Relaxed structures from a DFT study of the aqueous oxidation of the Si-Ge bond of SiH(OH)2-GeH3 (a cluster model of SiGe) by H2O2; 3 further explicit waters, multistep oxidation

They can include metastable forms and fragments. Learned potentials proposed many of the starting structures.

The reactants' complex (1 Ge, 14 H, 7 O and 1 Si atoms, singlet), relaxed in B3LYP-D4 in a continuum of water:
23
pbc="F F F"
O 0 -0.645 -1.439
Si -1.145 0.496 -1.075
O -1.322 0.66 0.57
Ge -0.525 2.597 -2.035
O -0.225 -1.865 2.298
O -1.626 -1.53 2.23
O 1.044 0.555 1.889
O 2.382 0.106 -0.486
O 0.094 -3.043 -0.064
H 0.937 -0.392 -1.199
H -2.436 -0.035 -1.559
H -0.504 0.896 1.075
H -1.593 3.677 -1.762
H 0.81 3.085 -1.433
H -0.343 2.482 -3.563
H -0.082 -2.376 1.446
H -1.633 -0.741 1.631
H 1.358 1.003 2.689
H 0.712 -0.33 2.176
H 2.053 0.335 0.415
H 2.696 0.943 -0.862
H -0.007 -2.252 -0.644
H -0.645 -3.627 -0.297

The products' complex (1 Ge, 14 H, 7 O and 1 Si atoms, singlet), relaxed in B3LYP-D4 in a continuum of water:
23
pbc="F F F"
O 0.328 1.449 -1.914
Si -0.835 1.627 -0.779
O -0.249 2.179 0.648
Ge -2.876 -0.35 0.627
O -1.581 0.177 -0.561
O 2.774 0.661 -1.13
O -0.133 -2.068 -1.223
O 0.72 0.284 2.29
O 1.876 -1.382 0.449
H 1.241 1.164 -1.632
H -1.79 2.627 -1.287
H 0.129 1.508 1.283
H -3.604 -1.488 -0.096
H -3.763 0.876 0.88
H -2.137 -0.817 1.888
H -0.676 -1.255 -1.085
H 3.184 1.343 -0.576
H 0.152 -2.028 -2.149
H 1.172 -1.731 -0.162
H 1.139 -0.376 1.684
H -0.056 -0.17 2.653
H 2.416 -2.144 0.708
H 2.569 -0.084 -0.514

An intermediate (1 Ge, 14 H, 7 O and 1 Si atoms, singlet), relaxed in B3LYP-D4 in a continuum of water:
23
pbc="F F F"
O -0.657 1.148 -0.933
Si -1.165 0.974 0.706
O -2.752 1.676 0.44
Ge -2.266 -1.087 1.346
O 0.373 0.036 1.09
O 1.578 0.867 1.031
O 0.933 -0.378 -2.178
O 3.063 0.759 -1.29
O 0.99 -2.159 -0.344
H -1.329 1.57 -1.491
H -0.692 2.076 1.591
H -2.761 2.646 0.447
H -3.009 -0.909 2.698
H -1.398 -2.358 1.518
H -3.369 -1.465 0.322
H 0.248 0.254 -1.717
H 1.933 0.775 1.932
H 0.929 -1.21 -1.575
H 1.836 0.057 -1.972
H 2.677 0.777 -0.382
H 3.834 0.173 -1.234
H 0.75 -1.434 0.297
H 0.254 -2.789 -0.3

An intermediate (1 Ge, 14 H, 7 O and 1 Si atoms, singlet), relaxed in B3LYP-D4 in a continuum of water:
23
pbc="F F F"
O -0.617 -0.926 0.535
Si 1.003 0.19 0.881
O 0.737 0.887 -0.635
Ge -0.166 1.035 2.8
O 3.537 0.925 0.457
O 2.398 1.171 1.345
O -0.905 0.008 -2.614
O -2.718 0.335 -0.545
O -0.362 -2.499 -1.609
H -1.447 -0.443 0.251
H 1.717 -1.107 0.854
H 1.346 1.609 -0.851
H 0.46 2.307 3.412
H -0.204 -0.034 3.918
H -1.636 1.366 2.453
H 4.118 0.383 1.019
H -0.469 -1.606 -0.185
H -0.246 0.404 -1.989
H -0.763 0.438 -3.47
H -2.298 0.277 -1.433
H -3.515 -0.214 -0.602
H -0.512 -1.717 -2.19
H 0.543 -2.79 -1.802

A reactant or product on its own (1 Ge, 6 H, 3 O and 1 Si atoms, singlet), relaxed in B3LYP-D4 in a continuum of water:
11
pbc="F F F"
O -1.649 1.233 0.511
Si -0.674 0.026 1.062
O 0.43 0.887 1.93
O -0.007 -0.849 -0.127
Ge 0.968 -0.498 -1.633
H -2.395 0.995 -0.059
H -1.416 -0.914 1.921
H 1.17 0.408 2.333
H 1.532 -1.865 -2.033
H -0.018 0.069 -2.664
H 2.057 0.51 -1.24
